Relaxed structures: Cc Ga2Se3(010) on I-42d CuGaS2(110)

1 cell of Ga2Se3(010) on 1 of CuGaS2(110), with [100] along [1-11]; the film is strained by −3.3% and −3.6% in the plane and +2.5% along its normal. The learned potential PET-MAD placed the film on the substrate, for up to three pairs of terminations. DFT then relaxed up to 6 Å on each side of the interface, with the rest of the substrate held and the rest of the film rigid, and the same atoms of each slab alone.

The interface (12 Cu, 28 Ga, 24 S and 24 Se atoms), relaxed in r2SCAN+rVV10:
88
Lattice="6.4373 0 0 -2.0646 6.0972 0 0 0 60.48" pbc="T T F"
S 3.248 2.337 7.762
S -1.048 5.406 8.086
Ga 2.928 0.373 8.607
Cu 5.068 3.237 8.616
Cu 2.353 2.87 9.784
S 0.088 2.283 9.994
S 2.195 5.25 9.962
Ga 4.312 6.092 9.959
S 3.263 2.287 11.828
Ga -1.013 3.061 11.838
S -1.018 5.346 11.845
Cu 1.143 6.093 11.823
Cu 0 0 13.714
S 0.029 2.285 13.716
Ga 2.186 3.049 13.714
S 2.218 5.337 13.712
Ga 3.219 0 15.59
S 3.25 2.288 15.592
Cu -1.032 3.049 15.59
S -1.003 5.334 15.588
Ga 0 0 17.466
S 0.031 2.288 17.464
Cu 2.186 3.049 17.466
S 2.216 5.334 17.467
Cu 3.219 0 19.341
S 3.248 2.285 19.34
Ga -1.032 3.049 19.341
S -1.001 5.337 19.343
Cu 0 0 21.217
S 0.029 2.285 21.219
Ga 2.186 3.049 21.217
S 2.218 5.337 21.216
Ga 3.219 0 23.093
S 3.25 2.288 23.095
Cu -1.032 3.049 23.093
S -1.003 5.334 23.091
S 0.025 2.285 24.963
Cu 2.178 3.044 24.963
S 2.216 5.329 24.97
Ga -2.064 6.096 24.967
S 3.251 2.279 26.828
S -1.008 5.329 26.846
Cu 1.14 6.094 26.834
Ga -1.015 3.033 26.859
Ga 2.112 3.045 28.645
Cu -0.003 0.05 28.698
S 2.228 5.332 28.695
S -0.005 2.31 28.755
Se 3.428 2.286 30.577
Se -1.048 5.114 30.637
Ga 1.141 5.981 30.579
Se -0.031 2.322 32.519
Ga 2.315 2.938 32.63
Ga -1.98 6.021 32.611
Se 2.146 5.346 32.722
Se 3.173 2.099 34.636
Ga 5.327 2.946 34.622
Se -0.81 5.346 34.65
Se 0.226 2.296 36.559
Se 2.147 5.151 36.581
Ga 4.301 5.997 36.598
Se 3.2 2.307 38.498
Ga -0.91 2.953 38.618
Ga 1.275 6.001 38.576
Se -1.053 5.356 38.7
Se -0.041 2.105 40.614
Ga 2.115 2.948 40.597
Se 2.412 5.345 40.635
Se 3.445 2.296 42.54
Se -1.072 5.151 42.562
Ga 1.083 5.997 42.579
Se -0.018 2.307 44.479
Ga 2.308 2.953 44.6
Ga -1.944 6.001 44.557
Se 2.166 5.356 44.682
Se 3.177 2.105 46.596
Ga 5.333 2.948 46.578
Se -0.807 5.345 46.616
Se 0.222 2.292 48.519
Se 2.132 5.181 48.544
Ga 4.304 5.981 48.572
Se 3.194 2.293 50.334
Ga -0.95 2.973 50.559
Ga 1.338 5.984 50.605
Se -1.036 5.368 50.659
Ga 1.914 3.255 52.119
Se -0.037 2.112 52.565
Se 2.272 5.435 52.724

The strained slab of Cc Ga2Se3(010) alone (16 Ga and 24 Se atoms), relaxed in r2SCAN+rVV10:
40
Lattice="6.4373 0 0 -2.0646 6.0972 0 0 0 35.84" pbc="T T F"
Se 3.299 2.387 6.786
Se -1.079 5.164 6.934
Ga 2.934 0.206 7.384
Se -0.01 2.325 8.842
Ga 2.366 2.942 8.905
Ga -1.99 6.028 8.94
Se 2.154 5.346 9.171
Ga 5.329 2.936 10.93
Se 3.157 2.135 10.966
Se -0.824 5.344 10.985
Se 0.212 2.298 12.889
Se 2.133 5.153 12.911
Ga 4.287 5.999 12.928
Se 3.186 2.309 14.828
Ga -0.924 2.955 14.948
Ga 1.261 6.003 14.906
Se -1.067 5.358 15.03
Se -0.055 2.107 16.944
Ga 2.101 2.95 16.927
Se 2.398 5.347 16.965
Se 3.431 2.298 18.87
Se -1.086 5.153 18.892
Ga 1.069 5.999 18.909
Se -0.032 2.309 20.809
Ga 2.294 2.955 20.929
Ga -1.958 6.003 20.887
Se 2.152 5.358 21.012
Se 3.163 2.107 22.926
Ga 5.319 2.95 22.908
Se -0.821 5.347 22.946
Se 0.208 2.294 24.849
Se 2.118 5.183 24.874
Ga 4.29 5.983 24.902
Se 3.18 2.295 26.663
Ga -0.964 2.975 26.889
Ga 1.324 5.986 26.934
Se -1.05 5.37 26.989
Ga 1.9 3.257 28.449
Se -0.051 2.114 28.895
Se 2.259 5.437 29.054
